Relaxed surfaces of V3SiC (Cmcm)

Miller indices refer to the conventional cell with roughly a = 3.0 Å, b = 9.8 Å, c = 7.8 Å. A slab's termination, or an adsorbate's site, needn't be the most stable one. Unless it was free, the lattice is the bulk crystal's, which may come from another functional.

A (130) slab (8 C, 8 Si and 24 V atoms), relaxed in RPBE:
40
Lattice="6.7396 0 0 0 7.8405 0 0 0 22.3611" pbc="T T F"
Si 1.873 5.88 7.228
C 4.657 0.054 7.709
C 4.657 3.866 7.709
V 6.621 4.336 7.761
V 4.371 5.88 7.785
V 6.621 7.425 7.761
Si 0.791 1.96 7.914
V 2.715 0.374 8.101
V 2.715 3.546 8.101
V 5.077 1.96 8.246
Si 6.453 5.88 9.566
V 2.208 5.88 9.765
V 4.55 4.29 9.893
V 4.55 7.47 9.893
C 2.548 0.01 10.085
C 2.548 3.91 10.085
V 0.561 0.389 10.221
V 0.561 3.532 10.221
V 2.959 1.96 10.392
Si 5.427 1.96 10.621
Si 4.322 5.88 11.74
V 0.051 5.88 11.969
V 2.449 4.309 12.14
V 2.449 7.452 12.14
C 0.461 3.93 12.276
C 0.461 7.83 12.276
V 5.199 0.37 12.468
V 5.199 3.55 12.468
V 0.802 1.96 12.596
Si 3.296 1.96 12.795
V 4.673 5.88 14.115
V 0.294 4.294 14.26
V 0.294 7.467 14.26
Si 2.219 5.88 14.447
V 3.128 0.415 14.6
V 5.379 1.96 14.576
V 3.128 3.505 14.6
C 5.093 3.974 14.652
C 5.093 7.787 14.652
Si 1.136 1.96 15.133

A (130) slab with H added as an adsorbate (8 C, 1 H, 8 Si and 24 V atoms), relaxed in RPBE with the first 20 atoms held:
41
Lattice="6.7396 0 0 0 7.8405 0 0 0 22.3611" pbc="T T F"
Si 1.873 5.88 5.978
C 4.657 0.054 6.459
C 4.657 3.866 6.459
V 6.621 4.336 6.511
V 4.371 5.88 6.535
V 6.621 7.425 6.511
Si 0.791 1.96 6.664
V 2.715 0.374 6.851
V 2.715 3.546 6.851
V 5.077 1.96 6.996
Si 6.453 5.88 8.316
V 2.208 5.88 8.515
V 4.55 4.29 8.643
V 4.55 7.47 8.643
C 2.548 0.01 8.835
C 2.548 3.91 8.835
V 0.561 0.389 8.971
V 0.561 3.532 8.971
V 2.959 1.96 9.142
Si 5.427 1.96 9.371
Si 4.317 5.881 10.487
V 0.049 5.881 10.717
V 2.441 4.307 10.886
V 2.441 7.455 10.886
C 0.451 3.931 11.025
C 0.451 7.831 11.026
V 5.186 0.378 11.228
V 5.186 3.544 11.227
V 0.788 1.961 11.333
Si 3.28 1.961 11.536
V 4.662 5.881 12.855
V 0.297 4.286 13.008
V 0.296 7.477 13.009
Si 2.221 5.882 13.171
V 3.139 0.442 13.396
V 5.355 1.961 13.384
V 3.139 3.481 13.396
C 5.109 3.995 13.387
C 5.108 7.768 13.387
Si 1.077 1.961 13.867
H 3.754 1.961 14.337

A (130) slab with H added as an adsorbate (8 C, 1 H, 8 Si and 24 V atoms), relaxed in RPBE with the first 20 atoms held:
41
Lattice="6.7396 0 0 0 7.8405 0 0 0 22.3611" pbc="T T F"
Si 1.873 5.88 5.978
C 4.657 0.054 6.459
C 4.657 3.866 6.459
V 6.621 4.336 6.511
V 4.371 5.88 6.535
V 6.621 7.425 6.511
Si 0.791 1.96 6.664
V 2.715 0.374 6.851
V 2.715 3.546 6.851
V 5.077 1.96 6.996
Si 6.453 5.88 8.316
V 2.208 5.88 8.515
V 4.55 4.29 8.643
V 4.55 7.47 8.643
C 2.548 0.01 8.835
C 2.548 3.91 8.835
V 0.561 0.389 8.971
V 0.561 3.532 8.971
V 2.959 1.96 9.142
Si 5.427 1.96 9.371
Si 4.317 5.88 10.513
V 0.039 5.88 10.699
V 2.44 4.307 10.892
V 2.44 7.454 10.892
C 0.454 3.938 11.039
C 0.454 7.823 11.039
V 5.197 0.38 11.218
V 5.197 3.54 11.218
V 0.786 1.96 11.333
Si 3.283 1.96 11.536
V 4.71 5.88 12.907
V 0.288 4.336 13.026
V 0.288 7.425 13.026
Si 2.252 5.88 13.203
V 3.108 0.41 13.332
V 5.389 1.96 13.329
V 3.108 3.51 13.332
C 5.056 3.93 13.384
C 5.056 7.831 13.384
H 6.381 5.88 13.747
Si 1.128 1.96 13.872
